Relaxed structures from a DFT study of the Te vacancy at the intrinsic stacking fault on (111) in CdTe (F-43m)

They can include metastable forms and reference structures, such as a clean host or a free molecule. Learned potentials proposed many of the starting structures, and made any amorphous part.

A guest at one site (Cd60Te59), relaxed in r2SCAN:
119
Lattice="13.9106 -8.0313 0 0 16.0625 0 0 0 18.9464" pbc="T T T"
Cd 4.645 -0.009 0.013
Cd 9.288 -0.011 0.006
Cd 2.315 4.027 0.013
Cd 6.957 4.017 -0.002
Cd 4.635 8.049 0.006
Te 11.57 -4.014 2.819
Te 13.902 -0.005 2.827
Te 6.961 4.019 2.846
Te 11.587 4.008 2.811
Te 9.265 8.031 2.811
Te 13.904 8.028 2.842
Te 2.308 12.028 2.82
Te 6.947 12.042 2.827
Te 4.63 -0.004 2.86
Te 9.279 -0.015 2.852
Te 2.311 4.012 2.86
Te 4.626 8.043 2.852
Cd 13.876 -5.349 3.766
Cd 6.953 -1.352 3.787
Cd 11.603 -1.351 3.808
Cd 4.647 2.683 3.778
Cd 9.282 2.667 3.781
Cd 13.896 2.672 3.783
Cd 2.305 6.698 3.787
Cd 6.95 6.705 3.78
Cd 11.576 6.684 3.758
Cd 4.631 10.724 3.808
Cd 9.263 10.699 3.783
Cd 2.306 14.692 3.766
Te 13.816 -5.327 6.622
Te 6.959 -1.366 6.634
Te 4.649 2.685 6.649
Te 9.282 2.665 6.627
Te 13.894 2.678 6.624
Te 2.296 6.71 6.634
Te 6.949 6.707 6.626
Te 11.557 6.673 6.6
Te 9.266 10.694 6.624
Te 2.294 14.63 6.622
Te 11.618 -1.37 6.653
Te 4.622 10.747 6.653
Cd 2.254 1.303 7
Cd 9.288 -2.698 7.596
Cd 6.981 1.305 7.555
Cd 11.598 1.312 7.597
Cd 9.252 5.342 7.591
Cd 13.824 5.334 7.645
Cd 4.621 5.394 7.555
Cd 11.532 9.305 7.645
Cd 2.307 9.393 7.596
Cd 6.935 9.389 7.597
Cd 4.667 -2.662 7.707
Cd 0.028 5.374 7.707
Te 11.674 -6.686 10.45
Te 9.26 -2.673 10.434
Te 11.653 1.246 10.437
Te 6.986 1.283 10.409
Te 9.22 5.323 10.428
Te 4.604 5.409 10.408
Te 2.315 9.356 10.434
Te 6.907 9.469 10.437
Te 0.045 13.452 10.45
Te 4.372 -2.432 10.498
Te 0.08 5.002 10.498
Cd 2.001 -0.476 11.221
Cd 0.593 1.969 11.22
Cd 11.708 -1.5 11.345
Cd 11.564 6.677 11.299
Cd 4.556 10.889 11.346
Cd 9.325 -5.368 11.351
Cd 6.864 -1.431 11.375
Cd 9.34 2.62 11.357
Cd 2.192 6.66 11.375
Cd 6.939 6.78 11.357
Cd 0.013 10.759 11.351
Cd 5.109 2.951 11.592
Te 2.313 -1.307 14.089
Te 0.025 2.657 14.087
Te 11.622 -1.365 14.197
Te 6.961 -1.346 14.219
Te 9.275 2.668 14.204
Te 13.906 2.699 14.203
Te 2.315 6.701 14.218
Te 6.948 6.698 14.204
Te 11.584 6.688 14.169
Te 4.629 10.747 14.197
Te 9.291 10.693 14.203
Te 4.596 2.654 14.298
Cd 11.648 -6.694 15.105
Cd 9.292 -2.691 15.136
Cd 4.593 -2.627 15.135
Cd 11.606 1.32 15.131
Cd 0.021 5.291 15.134
Cd 9.283 5.359 15.137
Cd 2.315 9.392 15.136
Cd 6.947 9.392 15.131
Cd 0.027 13.434 15.105
Cd 2.189 1.264 15.214
Cd 6.968 1.326 15.173
Cd 4.632 5.372 15.173
Te 11.601 -6.699 17.962
Te 4.626 -2.67 17.984
Te 9.273 -2.68 17.985
Te 2.327 1.344 18.037
Te 6.964 1.333 18.016
Te 11.593 1.331 17.979
Te 0.001 5.341 17.984
Te 4.636 5.365 18.016
Te 9.269 5.352 17.982
Te 2.316 9.37 17.985
Te 6.949 9.375 17.979
Te -0.001 13.396 17.963
Cd 6.947 -4.011 18.925
Cd 11.589 -4.029 18.92
Cd 11.599 4.015 18.909
Cd 0 8.022 18.924
Cd 9.277 8.038 18.909
Cd 13.906 8.028 18.944
Cd 2.305 12.051 18.92

A guest at one site (Cd60Te59), relaxed in r2SCAN:
119
Lattice="13.9106 -8.0313 0 0 16.0625 0 0 0 18.9464" pbc="T T T"
Cd 6.956 -3.997 0.001
Cd 9.298 0.005 0.028
Cd 11.649 4.027 0.011
Cd 7.021 4.054 0.001
Cd 0.016 8.023 0.001
Cd 4.653 8.05 0.028
Cd 9.312 8.076 0.011
Te 0.03 0.017 2.711
Te 6.945 -3.997 2.842
Te 11.586 -4.023 2.824
Te 4.623 0.008 2.784
Te 2.318 4 2.784
Te 6.953 4.015 2.838
Te 11.585 4.01 2.848
Te 0.011 8.014 2.842
Te 9.265 8.029 2.848
Te 2.308 12.046 2.824
Te 9.273 0.005 2.858
Te 4.64 8.028 2.858
Cd 11.634 6.717 3.725
Cd 9.262 -5.349 3.781
Cd 11.595 -1.352 3.783
Cd 2.304 -1.326 3.755
Cd 6.931 -1.313 3.797
Cd 0.003 2.659 3.755
Cd 4.624 2.67 3.774
Cd 9.261 2.679 3.829
Cd 2.328 6.66 3.797
Cd 6.95 6.681 3.828
Cd -0.001 10.696 3.781
Cd 4.626 10.718 3.783
Te 13.889 -5.366 6.593
Te 11.573 -1.354 6.619
Te 6.926 -1.303 6.648
Te 4.602 2.657 6.612
Te 13.886 2.655 6.62
Te 2.335 6.65 6.648
Te 11.58 6.686 6.577
Te 4.614 10.7 6.619
Te 9.242 10.698 6.62
Te 2.298 14.712 6.593
Te 9.208 2.651 6.674
Te 6.9 6.65 6.673
Cd 9.24 -2.681 7.559
Cd 13.895 -2.692 7.569
Cd 2.287 1.32 7.583
Cd 11.558 1.326 7.566
Cd 13.892 5.345 7.55
Cd 9.269 5.351 7.567
Cd 2.298 9.343 7.559
Cd 6.927 9.347 7.566
Cd 11.574 9.358 7.55
Cd 4.616 13.38 7.569
Cd 6.867 1.353 7.723
Cd 4.606 5.271 7.722
Te 9.24 -2.687 10.408
Te 13.895 -2.696 10.411
Te 2.31 1.334 10.408
Te 11.536 1.318 10.415
Te 9.241 5.336 10.418
Te 13.884 5.329 10.393
Te 2.292 9.346 10.408
Te 6.909 9.332 10.415
Te 11.557 9.359 10.393
Te 4.613 13.382 10.411
Te 6.717 1.429 10.586
Te 4.596 5.104 10.585
Cd 11.576 -1.367 11.349
Cd 6.939 -1.285 11.293
Cd 9.171 2.623 11.291
Cd 13.87 2.656 11.342
Cd 6.857 6.631 11.291
Cd 2.356 6.652 11.293
Cd 11.571 6.681 11.337
Cd 4.604 10.709 11.349
Cd 9.234 10.684 11.342
Cd 13.894 -5.391 11.358
Cd 2.278 14.729 11.357
Cd 4.366 2.522 12.206
Te 9.325 -5.368 14.193
Te 6.923 -1.417 14.172
Te 11.585 -1.325 14.203
Te 2.342 -1.202 14.192
Te 0.129 2.629 14.192
Te 9.304 2.713 14.175
Te 2.234 6.704 14.172
Te 7.001 6.701 14.175
Te 11.601 6.698 14.189
Te 4.645 10.696 14.203
Te 0.014 10.76 14.193
Cd 2.966 1.713 14.507
Cd 11.689 -6.679 15.127
Cd 13.851 -2.766 15.143
Cd 9.282 -2.701 15.143
Cd 2.302 9.389 15.143
Cd 4.53 13.379 15.143
Cd 0.061 13.464 15.127
Cd 11.638 1.358 15.151
Cd 9.311 5.376 15.201
Cd 6.995 9.4 15.151
Cd 7.412 1.046 15.325
Cd 4.612 5.895 15.324
Te 2.414 1.394 17.61
Te 11.633 -6.678 17.971
Te 4.641 -2.667 17.983
Te 9.276 -2.662 17.989
Te 6.948 1.349 18.043
Te 11.608 1.349 17.996
Te 4.642 5.343 18.042
Te 0.011 5.353 17.983
Te 9.325 5.384 18.02
Te 2.332 9.365 17.988
Te 6.972 9.379 17.996
Te 0.033 13.414 17.971
Cd 0.151 0.087 18.78
Cd 11.601 -4.006 18.931
Cd 4.523 0.033 18.885
Cd 2.29 3.901 18.885
Cd 2.331 12.05 18.931

A guest at one site (Cd60Te59), relaxed in r2SCAN:
119
Lattice="13.9106 -8.0313 0 0 16.0625 0 0 0 18.9464" pbc="T T T"
Cd 4.637 8.052 0.013
Cd 2.34 4.038 0.059
Cd 6.934 4.038 0.059
Cd 4.637 0.115 0.194
Te 6.941 -3.956 2.832
Te 11.603 -3.985 2.822
Te 0.009 0.018 2.825
Te 9.265 0.018 2.825
Te 13.907 0.049 2.815
Te 11.581 4.047 2.822
Te 4.637 8.033 2.845
Te 9.277 8.081 2.815
Te 2.333 12.107 2.832
Te 2.417 4.013 2.893
Te 6.857 4.013 2.893
Te 4.637 0.33 3.055
Cd 2.397 -1.25 3.707
Cd 6.877 -1.25 3.707
Cd 0.054 2.721 3.684
Cd 9.219 2.722 3.684
Cd 4.637 10.712 3.748
Cd 9.269 -5.304 3.759
Cd 11.6 -1.303 3.759
Cd 2.276 6.696 3.781
Cd 6.998 6.696 3.781
Cd 11.584 6.728 3.759
Cd 0.005 10.759 3.759
Cd 4.637 3.014 4.634
Te 13.855 -5.299 6.561
Te 6.944 -1.381 6.589
Te 11.58 -1.346 6.608
Te 9.33 2.732 6.561
Te 2.41 6.618 6.61
Te 6.864 6.618 6.61
Te 11.604 6.685 6.608
Te 0.047 10.671 6.606
Te 4.637 10.717 6.6
Te 9.227 10.671 6.606
Te 2.33 14.681 6.589
Cd 4.637 4.647 6.922
Cd 11.625 1.338 7.544
Cd 11.56 9.369 7.544
Cd 9.281 -2.726 7.563
Cd 13.904 5.305 7.563
Cd 0.044 5.426 7.552
Cd 9.23 5.426 7.552
Cd 2.371 9.291 7.555
Cd 6.903 9.291 7.554
Cd 4.637 13.359 7.634
Cd 1.823 1.087 7.744
Cd 7.451 1.087 7.744
Te 4.637 5.275 10.033
Te 9.276 -2.698 10.412
Te 11.591 1.322 10.394
Te 0.005 5.341 10.396
Te 9.268 5.341 10.396
Te 13.908 5.333 10.412
Te 2.334 9.326 10.403
Te 6.94 9.326 10.403
Te 11.593 9.353 10.394
Te 2.328 1.326 10.462
Te 6.945 1.326 10.462
Te 4.637 13.37 10.455
Cd 4.637 2.815 11.346
Cd 2.42 6.596 11.251
Cd 6.853 6.596 11.251
Cd 13.889 -5.352 11.375
Cd 6.968 -1.374 11.405
Cd 11.604 -1.353 11.365
Cd 9.295 2.679 11.375
Cd 11.581 6.678 11.365
Cd 0.016 10.671 11.351
Cd 4.637 10.674 11.379
Cd 9.258 10.671 11.351
Cd 2.306 14.688 11.405
Te 2.347 6.681 14.123
Te 6.927 6.681 14.123
Te 2.316 -1.338 14.24
Te 6.958 -1.338 14.24
Te 11.606 -1.345 14.208
Te 0.004 2.678 14.215
Te 4.637 2.683 14.18
Te 9.27 2.678 14.215
Te 11.578 6.687 14.208
Te 0.006 10.699 14.195
Te 4.637 10.741 14.227
Te 9.267 10.699 14.195
Cd 11.596 1.337 15.15
Cd 0.04 5.367 15.146
Cd 9.234 5.367 15.146
Cd 2.332 9.345 15.126
Cd 6.942 9.345 15.127
Cd 11.589 9.369 15.15
Cd 4.637 -2.651 15.235
Cd 9.288 -2.688 15.156
Cd 2.326 1.346 15.176
Cd 6.948 1.346 15.176
Cd 13.896 5.343 15.156
Cd 4.637 5.361 15.162
Te 11.596 -6.671 17.987
Te 9.275 -2.663 17.992
Te 2.334 1.368 18.02
Te 6.94 1.368 18.02
Te 11.588 1.36 17.987
Te 0.028 5.374 17.992
Te 4.637 5.378 17.994
Te 9.246 5.374 17.992
Te 2.328 9.392 17.973
Te 6.946 9.392 17.973
Te -0.001 13.4 17.992
Te 4.637 -2.57 18.081
Cd 6.943 -3.995 18.933
Cd 11.607 -3.987 18.925
Cd 0.006 0.02 18.93
Cd 9.268 0.02 18.93
Cd 11.577 4.044 18.925
Cd 0.006 8.058 18.923
Cd 9.268 8.058 18.923
Cd 2.33 12.068 18.933

A guest at one site (Cd60Te59), relaxed in r2SCAN:
119
Lattice="13.9106 -8.0313 0 0 16.0625 0 0 0 18.9464" pbc="T T T"
Cd 6.988 4.035 0.041
Cd 5.1 -0.292 0.166
Cd 2.297 4.562 0.165
Te 0.093 0.054 2.446
Te 6.959 -3.997 2.826
Te 11.603 -4.013 2.823
Te 9.284 0.013 2.833
Te 11.625 4.043 2.817
Te 0.018 8.026 2.826
Te 4.653 8.034 2.833
Te 9.314 8.046 2.817
Te 2.326 12.055 2.823
Te 4.626 0.008 2.88
Te 2.32 4.002 2.88
Te 7.006 4.045 2.858
Cd 11.742 6.779 3.626
Cd 13.878 -5.471 3.722
Cd 2.201 14.754 3.722
Cd 9.283 -5.343 3.772
Cd 6.978 -1.331 3.82
Cd 11.605 -1.34 3.777
Cd 4.701 2.714 3.777
Cd 9.329 2.689 3.799
Cd 2.336 6.709 3.82
Cd 6.993 6.735 3.799
Cd 0.014 10.71 3.772
Cd 4.642 10.721 3.777
Te 11.625 6.712 6.505
Te 13.906 -5.371 6.567
Te 11.593 -1.346 6.617
Te 4.627 2.671 6.614
Te 9.266 2.676 6.636
Te 13.903 2.679 6.614
Te 6.95 6.686 6.636
Te 4.631 10.713 6.617
Te 9.271 10.701 6.614
Te 2.302 14.729 6.567
Te 6.95 -1.324 6.651
Te 2.329 6.681 6.651
Cd 9.32 5.381 7.525
Cd 9.273 -2.687 7.57
Cd 13.905 -2.705 7.566
Cd 2.301 1.329 7.562
Cd 11.59 1.333 7.573
Cd 6.935 1.358 7.624
Cd 4.643 5.327 7.624
Cd 13.899 5.369 7.56
Cd 2.309 9.375 7.57
Cd 6.949 9.371 7.573
Cd 11.599 9.352 7.56
Cd 4.61 13.394 7.566
Te 9.248 -2.686 10.411
Te 13.892 -2.714 10.416
Te 2.286 1.32 10.403
Te 11.561 1.325 10.415
Te 9.273 5.354 10.38
Te 13.895 5.351 10.406
Te 2.298 9.352 10.411
Te 6.928 9.35 10.415
Te 11.581 9.358 10.406
Te 4.596 13.388 10.416
Te 6.881 1.36 10.474
Te 4.619 5.279 10.474
Cd 13.887 2.671 11.347
Cd 9.256 10.691 11.347
Cd 13.897 -5.388 11.423
Cd 11.577 -1.358 11.357
Cd 6.928 -1.342 11.357
Cd 9.243 2.68 11.354
Cd 2.302 6.671 11.357
Cd 6.942 6.664 11.354
Cd 11.578 6.685 11.386
Cd 4.613 10.705 11.357
Cd 2.282 14.729 11.423
Cd 4.533 2.617 11.559
Te 11.567 -1.362 14.205
Te 6.933 -1.344 14.205
Te 9.212 2.667 14.205
Te 13.87 2.65 14.192
Te 6.916 6.644 14.205
Te 2.302 6.676 14.205
Te 11.596 6.695 14.221
Te 4.604 10.699 14.205
Te 9.23 10.687 14.192
Te 2.275 -1.258 14.262
Te 0.048 2.599 14.262
Te 4.352 2.512 14.424
Cd 9.245 -2.703 15.141
Cd 13.896 -2.744 15.071
Cd 11.543 1.321 15.132
Cd 6.84 1.361 15.078
Cd 4.599 5.243 15.078
Cd 9.279 5.357 15.13
Cd 6.916 9.336 15.132
Cd 2.281 9.358 15.141
Cd 4.572 13.406 15.071
Cd 11.57 -6.655 15.16
Cd 0.021 13.347 15.16
Cd 2.026 1.17 15.991
Te 13.833 -2.666 17.948
Te 4.608 13.312 17.948
Te 11.709 -6.738 17.987
Te 9.271 -2.666 17.989
Te 6.991 1.372 17.96
Te 11.605 1.388 17.98
Te 4.683 5.368 17.96
Te 9.28 5.358 17.979
Te 2.327 9.362 17.989
Te 7.005 9.356 17.98
Te 0.019 13.509 17.987
Cd 0.629 0.363 18.293
Cd 11.543 -4.1 18.932
Cd 9.321 0.016 18.936
Cd 13.897 0.019 18.925
Cd 11.646 4.088 18.919
Cd 9.363 8.042 18.919
Cd 4.675 8.064 18.936
Cd 2.221 12.046 18.932
Cd 6.965 12.026 18.925

A guest at one site (Cd60Te59), relaxed in r2SCAN:
119
Lattice="13.9106 -8.0313 0 0 16.0625 0 0 0 18.9464" pbc="T T T"
Cd 0.013 0.006 0.006
Cd 4.634 0.005 0.009
Cd 2.323 4.008 0.009
Cd 6.968 4.021 -0.001
Te 11.576 -4.007 2.83
Te 0.01 0.004 2.848
Te 9.275 0.005 2.82
Te 13.907 -0.005 2.821
Te 6.974 4.025 2.832
Te 11.599 4.013 2.82
Te 4.644 8.027 2.82
Te 9.276 8.036 2.82
Te 2.319 12.026 2.83
Te 6.951 12.044 2.821
Te 4.63 0.004 2.85
Te 2.32 4.005 2.85
Cd 6.962 -1.341 3.736
Cd 2.321 6.697 3.736
Cd 11.59 6.69 3.735
Cd 13.885 -5.339 3.752
Cd 11.587 -1.33 3.755
Cd 4.666 2.692 3.755
Cd 9.288 2.677 3.754
Cd 13.907 2.665 3.755
Cd 6.964 6.702 3.754
Cd 4.643 10.697 3.755
Cd 9.264 10.709 3.755
Cd 2.32 14.691 3.752
Te 13.842 -5.321 6.623
Te 6.974 -1.353 6.584
Te 11.567 -1.331 6.597
Te 4.699 2.711 6.626
Te 9.293 2.689 6.597
Te 2.317 6.713 6.584
Te 6.977 6.701 6.597
Te 11.567 6.677 6.583
Te -0.001 10.68 6.598
Te 4.633 10.68 6.597
Te 9.25 10.719 6.598
Te 2.314 14.645 6.623
Cd 2.315 1.335 6.888
Cd 13.903 -2.618 7.507
Cd 7.011 1.31 7.507
Cd 11.589 1.335 7.544
Cd 13.856 5.315 7.507
Cd 4.642 5.414 7.507
Cd 11.532 9.339 7.507
Cd 6.953 9.367 7.544
Cd 4.686 13.346 7.507
Cd 9.277 -2.683 7.569
Cd 9.266 5.348 7.572
Cd 2.316 9.373 7.569
Te 4.727 -2.684 10.367
Te 9.301 -2.697 10.415
Te 7.011 1.254 10.368
Te 11.588 1.331 10.392
Te 9.238 5.332 10.417
Te 13.808 5.34 10.367
Te 0.041 5.433 10.367
Te 4.593 5.442 10.368
Te 11.531 9.285 10.368
Te 2.316 9.401 10.415
Te 6.949 9.368 10.392
Cd 11.597 -1.322 11.366
Cd 9.292 2.656 11.367
Cd 13.882 2.662 11.363
Cd 6.948 6.716 11.367
Cd 4.656 10.702 11.366
Cd 9.248 10.689 11.363
Cd 7.017 -1.382 11.466
Cd 11.521 6.65 11.465
Cd 2.313 6.765 11.466
Cd 13.219 -4.965 11.595
Cd 5.338 3.08 11.593
Cd 2.311 13.925 11.595
Te 9.282 -5.351 14.199
Te 11.599 -1.332 14.202
Te 9.286 2.679 14.203
Te 6.965 6.699 14.203
Te 0.008 10.711 14.199
Te 4.647 10.708 14.202
Te 13.891 -5.338 14.254
Te 6.961 -1.336 14.272
Te 4.679 2.7 14.254
Te 2.325 6.693 14.272
Te 11.6 6.695 14.271
Te 2.325 14.696 14.254
Cd 2.332 1.344 15.142
Cd 9.297 -2.683 15.166
Cd 13.897 -2.649 15.21
Cd 7 1.345 15.212
Cd 11.604 1.343 15.156
Cd 9.266 5.348 15.168
Cd 13.905 5.327 15.21
Cd 4.666 5.387 15.211
Cd 2.327 9.39 15.166
Cd 6.967 9.375 15.156
Cd 11.567 9.376 15.21
Cd 4.656 13.356 15.21
Te 11.595 -6.692 18.027
Te 4.641 -2.677 18.028
Te 9.279 -2.678 17.994
Te 2.324 1.34 17.983
Te 6.961 1.34 18.029
Te 11.597 1.34 17.986
Te 0.004 5.356 18.028
Te 4.642 5.356 18.029
Te 9.276 5.354 17.995
Te 2.322 9.372 17.994
Te 6.96 9.371 17.986
Te 0.004 13.385 18.027
Cd 6.967 -4.022 18.934
Cd 11.588 -4.01 18.943
Cd 9.289 -0.002 18.932
Cd 11.589 4.009 18.933
Cd 0.002 8.042 18.934
Cd 4.644 8.043 18.932
Cd 9.268 8.029 18.933
Cd 2.323 12.038 18.943

A guest at one site (Cd60Te59), relaxed in r2SCAN:
119
Lattice="13.9106 -8.0313 0 0 16.0625 0 0 0 18.9464" pbc="T T T"
Cd 4.637 0.021 0.023
Cd 2.336 4.005 0.023
Cd 6.937 4.004 0.023
Te 11.577 -4.004 2.831
Te 0.017 0.01 2.786
Te 9.255 0.01 2.786
Te 13.892 0.007 2.831
Te 11.606 4.028 2.831
Te 4.636 8.011 2.786
Te 9.291 8.038 2.831
Te 2.321 12.028 2.831
Te 6.952 12.028 2.831
Te 4.636 -0.001 2.86
Te 2.317 4.016 2.86
Te 6.955 4.016 2.859
Cd 9.273 -5.354 3.799
Cd 13.894 -5.354 3.763
Cd 6.963 -1.353 3.763
Cd 11.566 -1.324 3.777
Cd 4.636 2.677 3.801
Cd 9.289 2.677 3.763
Cd 2.31 6.707 3.763
Cd 6.963 6.707 3.763
Cd 11.618 6.708 3.777
Cd -0.001 10.708 3.799
Cd 4.636 10.678 3.777
Cd 2.31 14.71 3.763
Te 9.273 -5.354 6.649
Te 13.891 -5.347 6.61
Te 6.958 -1.359 6.61
Te 11.573 -1.328 6.631
Te 9.292 2.684 6.61
Te 2.302 6.706 6.61
Te 6.97 6.706 6.61
Te 11.61 6.703 6.631
Te -0.001 10.708 6.649
Te 4.636 10.687 6.631
Te 2.314 14.704 6.61
Te 4.636 2.677 6.662
Cd 2.282 1.318 7.537
Cd 6.991 1.318 7.537
Cd 4.636 5.396 7.537
Cd 11.592 -6.688 7.613
Cd 9.269 -2.679 7.613
Cd 13.9 -2.671 7.566
Cd 11.591 1.343 7.613
Cd 9.284 5.36 7.566
Cd 2.314 9.367 7.613
Cd 6.959 9.367 7.613
Cd 0.004 13.384 7.613
Cd 4.636 13.373 7.566
Te 13.883 -2.661 10.42
Te 2.248 1.298 10.402
Te 7.024 1.298 10.402
Te 4.636 5.434 10.402
Te 9.3 5.37 10.42
Te 4.637 13.354 10.42
Te 11.615 -6.668 10.463
Te 9.24 -2.669 10.463
Te 11.568 1.363 10.463
Te 2.308 9.337 10.463
Te 6.965 9.337 10.463
Te 0.033 13.393 10.463
Cd 4.636 2.677 10.619
Cd 9.273 -5.354 11.417
Cd 11.565 -1.323 11.399
Cd 11.618 6.708 11.399
Cd -0.001 10.708 11.417
Cd 4.636 10.678 11.399
Cd 13.905 -5.295 11.467
Cd 6.906 -1.372 11.468
Cd 9.278 2.736 11.468
Cd 2.264 6.667 11.467
Cd 7.008 6.668 11.467
Cd 2.366 14.69 11.467
Te 11.58 -1.332 14.239
Te 11.603 6.699 14.239
Te 4.636 10.695 14.239
Te 9.273 -5.353 14.259
Te 2.414 -1.096 14.28
Te 6.858 -1.093 14.281
Te 0.258 2.639 14.28
Te 9.013 2.638 14.281
Te 2.481 6.487 14.28
Te 6.793 6.488 14.28
Te 0 10.707 14.259
Cd 11.708 -6.645 15.133
Cd 4.637 -2.653 15.134
Cd 9.172 -2.598 15.133
Cd 11.474 1.387 15.133
Cd 3.025 1.746 15.112
Cd 6.239 1.752 15.111
Cd 4.637 4.534 15.112
Cd 0.02 5.342 15.134
Cd 9.253 5.342 15.134
Cd 2.336 9.244 15.133
Cd 6.938 9.244 15.133
Cd 0.099 13.462 15.133
Te 2.373 1.37 17.928
Te 6.9 1.37 17.926
Te 4.637 5.291 17.927
Te 11.609 -6.672 17.98
Te 4.636 -2.666 17.996
Te 9.247 -2.672 17.98
Te 11.574 1.359 17.98
Te 0.009 5.349 17.996
Te 9.264 5.349 17.996
Te 2.309 9.344 17.981
Te 6.964 9.344 17.98
Te 0.026 13.39 17.98
Cd 11.586 -3.991 18.928
Cd 0.039 0.023 18.87
Cd 9.233 0.023 18.87
Cd 13.886 -0.007 18.928
Cd 11.597 4.04 18.928
Cd 4.636 7.985 18.87
Cd 9.297 8.024 18.928
Cd 2.337 12.03 18.928
Cd 6.936 12.03 18.928

A guest at one site (Cd60Te59), relaxed in r2SCAN:
119
Lattice="13.9106 -8.0313 0 0 16.0625 0 0 0 18.9464" pbc="T T T"
Te 11.576 -4.012 2.813
Te 4.635 -0.073 2.824
Te 9.305 -0.021 2.805
Te 13.896 0.006 2.814
Te 2.255 4.048 2.824
Te 7.016 4.049 2.828
Te 11.606 4.021 2.813
Te 9.287 8.037 2.813
Te 13.875 8.009 2.804
Te 4.636 8.066 2.806
Te 2.316 12.029 2.814
Te 6.955 12.029 2.814
Cd 4.636 2.675 3.115
Cd 13.863 -5.396 3.713
Cd 7.011 -1.361 3.716
Cd 9.321 2.636 3.715
Cd 2.328 6.75 3.716
Cd 6.945 6.751 3.716
Cd 2.26 14.701 3.713
Cd 11.615 -1.355 3.782
Cd 13.909 2.675 3.751
Cd 11.567 6.676 3.785
Cd 4.635 10.734 3.782
Cd 9.272 10.705 3.751
Te 13.851 -5.287 6.567
Te 6.914 -1.417 6.57
Te 11.563 -1.329 6.621
Te 9.326 2.744 6.57
Te 2.232 6.694 6.57
Te 7.041 6.701 6.57
Te 11.615 6.704 6.624
Te 0 10.703 6.595
Te 4.633 10.675 6.622
Te 9.271 10.708 6.595
Te 2.349 14.636 6.567
Cd 9.264 -2.702 7.566
Cd 11.613 1.35 7.564
Cd 2.294 9.37 7.566
Cd 6.977 9.379 7.564
Cd 11.567 9.382 7.567
Cd 0 13.355 7.567
Cd 13.85 -2.646 7.652
Cd 9.33 5.385 7.652
Cd 4.635 13.314 7.652
Cd 1.622 0.935 7.804
Cd 7.632 0.947 7.808
Cd 4.637 6.131 7.808
Te 9.271 -2.685 10.404
Te 11.589 1.335 10.401
Te 13.906 5.346 10.404
Te 2.311 9.368 10.404
Te 6.952 9.366 10.402
Te 11.584 9.367 10.404
Te 2.283 1.316 10.462
Te 6.979 1.321 10.469
Te -0.001 5.349 10.463
Te 9.269 5.349 10.463
Te 4.635 5.38 10.47
Te 4.633 13.384 10.463
Cd 13.87 -5.361 11.417
Cd 6.972 -1.373 11.418
Cd 11.574 -1.335 11.37
Cd 4.628 2.67 11.362
Cd 9.307 2.672 11.419
Cd 13.904 2.671 11.367
Cd 2.299 6.721 11.418
Cd 6.969 6.721 11.419
Cd 11.603 6.697 11.371
Cd 4.633 10.688 11.371
Cd 9.267 10.703 11.366
Cd 2.294 14.689 11.418
Te 9.277 -5.354 14.202
Te 2.323 -1.34 14.239
Te 6.96 -1.34 14.24
Te 11.583 -1.331 14.203
Te 0.003 2.679 14.239
Te 4.64 2.677 14.205
Te 9.28 2.679 14.24
Te 2.321 6.695 14.24
Te 6.962 6.695 14.241
Te 11.61 6.701 14.203
Te 0.003 10.708 14.202
Te 4.641 10.694 14.204
Cd 13.897 -2.666 15.146
Cd 9.297 5.366 15.148
Cd 4.641 13.365 15.147
Cd 11.588 -6.69 15.154
Cd 9.282 -2.685 15.156
Cd 2.328 1.342 15.171
Cd 6.954 1.343 15.169
Cd 11.606 1.34 15.158
Cd 4.642 5.348 15.169
Cd 2.317 9.378 15.156
Cd 6.965 9.378 15.158
Cd 0.001 13.377 15.154
Te 11.596 -6.687 17.986
Te 9.269 -2.68 17.988
Te 13.89 -2.666 17.981
Te 2.326 1.341 18.009
Te 6.951 1.342 18.008
Te 11.593 1.344 17.99
Te 4.639 5.347 18.008
Te 9.297 5.365 17.982
Te 2.315 9.365 17.988
Te 6.962 9.365 17.99
Te 0.008 13.383 17.986
Te 4.638 13.36 17.981
Cd 11.584 -4.014 18.918
Cd 4.639 -0.036 18.902
Cd 9.279 -0.002 18.902
Cd 13.906 0.005 18.92
Cd 2.29 4.033 18.902
Cd 6.987 4.032 18.906
Cd 11.604 4.019 18.918
Cd 4.639 8.034 18.903
Cd 9.284 8.037 18.918
Cd 13.909 8.028 18.901
Cd 2.318 12.037 18.919
Cd 6.959 12.037 18.92
